Relaxed structures from a DFT study of interstitial F in amorphous InGaZnO4 of low density (4.75 g/cm³)

They can include metastable forms and reference structures, such as a clean host or a free molecule. Learned potentials proposed many of the starting structures, and made any amorphous part.

A periodic cell (FGa24In24O96Zn24, charge -1), relaxed in r2SCAN:
169
Lattice="13.9776 0 0 0 13.9776 0 0 0 13.9776" pbc="T T T"
In 5.902 4.085 0.017
O 2.139 1.403 0.2
In 0.587 4.41 0.218
O 13.286 10.308 0.208
O 10.526 12.681 0.237
O 13.233 0.36 0.328
Zn 3.964 0.599 0.323
O 12.83 3.055 0.282
O 2.379 5.703 0.526
O 10.752 5.308 0.696
O 10.206 9.662 0.668
Ga 10.65 7.833 0.806
Ga 8.935 5.583 0.947
O 8.809 7.412 0.879
O 7.546 11.519 1.106
In 11.607 11.069 1.156
In 5.243 7.47 1.349
O 6.281 9.204 1.411
In 8.335 9.476 1.438
Zn 10.895 3.59 1.518
Ga 12.888 1.692 1.621
In 0.784 12.074 1.618
O 3.354 8.309 1.66
Ga 2.028 7.001 1.758
O 0.301 7.645 1.811
O 4.215 11.408 1.86
O 4.65 0.709 2.029
O 5.766 3.628 2.045
Ga 5.984 10.989 1.986
Zn 1.874 1.313 2.241
O 0.264 4.732 2.236
O 1.358 10.225 2.306
O 12.836 12.443 2.285
O 11.336 7.343 2.449
O 2.039 13.424 2.447
O 2.856 2.979 2.532
Ga 3.14 9.995 2.496
O 8.663 4.871 2.647
O 11.554 2.347 2.761
Ga 4.623 2.392 2.828
O 0.152 1.769 2.904
Zn 3.83 13.135 2.99
In 13.044 6.276 3.071
O 5.549 6.4 3.096
O 12.008 10.036 3.07
Ga 1.744 4.209 3.315
Zn 6.806 4.725 3.25
O 2.357 6.088 3.344
O 8.956 9.584 3.429
Zn 0.033 9.313 3.456
O 6.203 10.864 3.83
Ga 12.556 11.631 3.923
In 10.827 8.608 4.072
Ga 4.02 6.019 4.157
In 9.944 5.032 4.306
O 3.543 9.838 4.251
O 12.036 4.937 4.386
O 5.096 2.161 4.552
In 13.025 2.577 4.559
O 13.28 7.79 4.562
Ga 7.711 10.204 4.624
O 0.8 3.771 4.817
O -0.001 10.888 4.771
O 11.242 12.489 4.8
O 4.151 13.052 4.85
O 3.539 4.452 4.96
O 9.855 6.957 5.001
Zn 6.351 7.108 5.114
O 6.64 5.127 5.172
In 4.683 11.162 5.378
O 4.494 7.075 5.541
O 9.099 3.625 5.553
Zn 3.341 8.52 5.607
O 8.237 11.706 5.554
Zn 4.919 0.6 5.673
Zn 5.171 3.699 5.654
O 7.274 8.689 5.654
Zn 10.108 11.44 5.883
O 13.362 1.009 5.964
O 10.455 9.492 6.005
Zn 12.089 13.639 6.004
Zn 1.958 4.547 6.093
O 6.8 0.517 6.177
O 11.832 3.117 6.356
Zn 12.328 4.969 6.414
Zn 9.993 2.318 6.614
In 13.887 7.611 6.573
In 8.997 8.003 6.588
O 1.758 8.433 6.621
Zn 0.069 10.886 6.629
Ga 7.345 12.823 6.709
In 7.696 4.409 6.891
O 0.241 5.561 6.935
O 5.864 11.79 7.044
O 4.041 9.809 7.051
O 10.67 0.574 7.208
F 12.713 12.191 7.338
O 5.865 3.52 7.501
O 4.464 1.3 7.645
O 8.455 6.175 7.577
O 13.119 9.25 7.553
O 10.06 11.579 7.819
In 12.562 1.737 7.86
O 2.592 4.455 7.904
O 1.489 11.111 7.88
Ga 2.457 9.502 8.01
In 6.766 1.451 8.054
O 11.64 5.777 8.052
O 8.499 2.794 8.19
Zn 3.968 3.196 8.209
In 11.17 9.846 8.17
O 8.026 13.571 8.287
Zn 4.864 11.063 8.382
Ga 9.836 13.306 8.388
Ga 0.881 4.653 8.514
O 9.927 8.171 8.504
O 0.17 2.945 8.735
Ga 9.966 6.314 8.657
O 13.397 0.272 9.136
O 11.249 2.769 9.259
O 2.604 13.686 9.35
Ga 4.097 0.757 9.387
O 1.552 8.719 9.427
Zn 13.96 9.842 9.423
Ga 2.147 11.927 9.44
In 1.12 1.276 9.702
Ga 9.514 3.256 9.691
O 3.59 10.814 9.652
In 12.128 4.574 9.817
O 12.22 10.538 9.824
O 5.862 0.857 9.943
O 0.048 5.499 9.903
O 3.128 2.283 9.965
O 9.857 5.071 10.001
O 10.538 13.435 10.049
In 12.519 12.607 10.053
O 0.665 11.614 10.458
Zn 2.048 8.169 11.14
O 8.869 2.418 11.205
Zn 9.643 0.508 11.38
Zn 0.974 5.563 11.56
O 2.736 6.498 11.638
O 1.179 1.065 11.727
O 11.871 4.232 11.871
In 6.392 0.797 11.962
O 12.688 12.473 12.145
O 11.377 1.03 12.215
In 2.88 2.374 12.184
O 1.466 3.895 12.423
O 0.926 9.088 12.363
O 8.128 13.72 12.422
O 4.382 0.744 12.489
In 0.275 11.088 12.454
Ga 11.616 2.718 12.848
O 4.22 3.902 12.787
Ga 8.546 3.062 12.959
Ga 3.507 5.606 13.036
Zn 11.871 5.742 13.058
O 13.843 6.116 13.142
O 6.871 2.358 13.217
Ga 0.913 0.287 13.332
O 11.686 7.651 13.32
Ga 11.828 13.59 13.278
O 1.335 12.491 13.606
O 7.932 4.715 13.655
O 5.168 6.147 13.801
In 13.667 8.208 13.789
O 10.055 2.713 13.903
Zn 8.591 12.669 13.948

A periodic cell (FGa24In24O96Zn24, charge -1), relaxed in HSE06:
169
Lattice="13.9776 0 0 0 13.9776 0 0 0 13.9776" pbc="T T T"
In 5.897 4.085 0.004
O 2.147 1.373 0.203
In 0.563 4.447 0.208
O 13.239 10.265 0.162
O 10.533 12.661 0.237
O 13.228 0.385 0.333
Zn 3.957 0.564 0.324
O 12.821 3.073 0.266
O 2.359 5.729 0.5
O 10.74 5.308 0.702
O 10.19 9.658 0.682
Ga 10.643 7.834 0.801
Ga 8.93 5.586 0.941
O 8.805 7.412 0.88
In 11.613 11.046 1.142
O 7.522 11.505 1.094
In 5.226 7.466 1.338
O 6.268 9.193 1.397
In 8.313 9.474 1.411
Zn 10.846 3.574 1.528
Ga 12.891 1.732 1.613
O 3.356 8.305 1.704
In 0.806 12.097 1.665
Ga 2.018 7.002 1.754
O 0.294 7.63 1.771
O 4.208 11.4 1.87
O 4.652 0.706 2.029
O 5.781 3.607 2.021
Ga 5.971 10.973 1.986
Zn 1.886 1.32 2.243
O 0.255 4.754 2.224
O 1.349 10.23 2.296
O 12.843 12.407 2.266
O 11.338 7.368 2.448
O 2.868 2.985 2.546
Ga 3.128 9.999 2.515
O 2.046 13.435 2.494
O 8.683 4.859 2.642
Ga 4.634 2.389 2.822
O 11.57 2.357 2.768
O 0.161 1.794 2.887
Zn 3.845 13.14 3.01
In 13.038 6.297 3.074
O 5.551 6.371 3.055
O 11.981 10.038 3.079
Zn 6.815 4.715 3.233
Ga 1.728 4.21 3.293
O 2.372 6.065 3.318
O 8.902 9.599 3.404
Zn 0.029 9.329 3.471
O 6.17 10.851 3.833
Ga 12.537 11.632 3.914
In 10.742 8.636 4.027
Ga 4.033 6.011 4.127
In 9.93 5.067 4.317
O 3.49 9.895 4.282
O 12.002 5.007 4.395
O 5.11 2.17 4.544
In 13.066 2.537 4.572
O 13.385 7.77 4.55
Ga 7.681 10.211 4.625
O 0.802 3.777 4.804
O 13.966 10.912 4.763
O 11.233 12.498 4.784
O 4.155 13.06 4.874
O 3.562 4.473 4.975
O 9.786 6.995 4.962
Zn 6.366 7.102 5.12
O 6.661 5.127 5.164
In 4.67 11.178 5.4
O 4.505 7.106 5.475
O 8.221 11.712 5.546
O 9.13 3.672 5.592
Zn 3.352 8.538 5.609
Zn 4.912 0.623 5.684
Zn 5.189 3.707 5.651
O 7.279 8.698 5.661
Zn 10.092 11.441 5.864
O 13.371 0.983 5.964
O 10.45 9.494 5.978
Zn 12.07 13.633 6.014
Zn 1.972 4.549 6.082
O 6.787 0.515 6.203
O 11.877 3.099 6.336
Zn 12.329 4.962 6.409
Zn 10.026 2.345 6.633
In 13.914 7.604 6.562
In 8.998 8.025 6.585
O 1.788 8.386 6.649
Zn 0.1 10.898 6.622
Ga 7.336 12.821 6.715
In 7.698 4.423 6.903
O 0.232 5.557 6.944
O 5.87 11.77 7.05
O 4.039 9.807 7.08
O 10.686 0.581 7.228
F 12.742 12.193 7.308
O 5.878 3.53 7.504
O 13.132 9.237 7.534
O 8.445 6.197 7.57
O 4.469 1.32 7.664
O 10.091 11.581 7.801
In 12.59 1.723 7.857
O 2.587 4.449 7.902
O 1.494 11.076 7.926
O 11.614 5.776 8.049
Ga 2.461 9.467 8.02
In 6.768 1.455 8.062
O 8.488 2.8 8.197
Zn 3.975 3.21 8.243
In 11.193 9.851 8.152
O 8.04 13.566 8.277
Zn 4.902 11.021 8.412
Ga 9.846 13.299 8.389
Ga 0.871 4.607 8.497
O 9.936 8.19 8.486
Ga 9.951 6.332 8.65
O 0.23 2.874 8.687
O 13.383 0.262 9.166
O 11.251 2.805 9.211
O 2.612 13.675 9.347
Ga 4.1 0.756 9.393
Zn 0.014 9.871 9.405
O 1.582 8.727 9.457
Ga 2.18 11.907 9.48
In 1.127 1.237 9.713
Ga 9.515 3.264 9.683
O 3.649 10.854 9.718
In 12.087 4.601 9.817
O 12.239 10.557 9.794
O 5.868 0.846 9.943
O 0.034 5.42 9.896
O 3.135 2.268 9.99
O 9.834 5.085 9.988
In 12.511 12.608 10.088
O 10.531 13.418 10.057
O 0.694 11.604 10.496
O 8.898 2.429 11.201
Zn 2.086 8.187 11.174
Zn 9.634 0.498 11.389
Zn 0.982 5.532 11.542
O 2.736 6.48 11.624
O 1.189 1.056 11.735
O 11.82 4.225 11.857
In 6.381 0.788 11.961
O 11.355 1.023 12.246
In 2.879 2.364 12.197
O 12.712 12.485 12.164
O 0.961 9.091 12.404
O 8.106 13.717 12.427
O 4.39 0.736 12.495
O 1.475 3.885 12.453
In 0.289 11.081 12.481
O 4.214 3.894 12.794
Ga 11.594 2.719 12.853
Ga 8.537 3.077 12.94
Ga 3.499 5.596 13.028
Zn 11.841 5.735 13.053
O 13.818 6.109 13.1
O 6.862 2.38 13.165
Ga 0.903 0.282 13.338
O 11.673 7.645 13.317
Ga 11.834 13.588 13.297
O 1.312 12.488 13.646
O 7.921 4.719 13.656
O 5.153 6.146 13.798
In 13.657 8.191 13.764
O 10.031 2.72 13.901
Zn 8.591 12.662 13.951
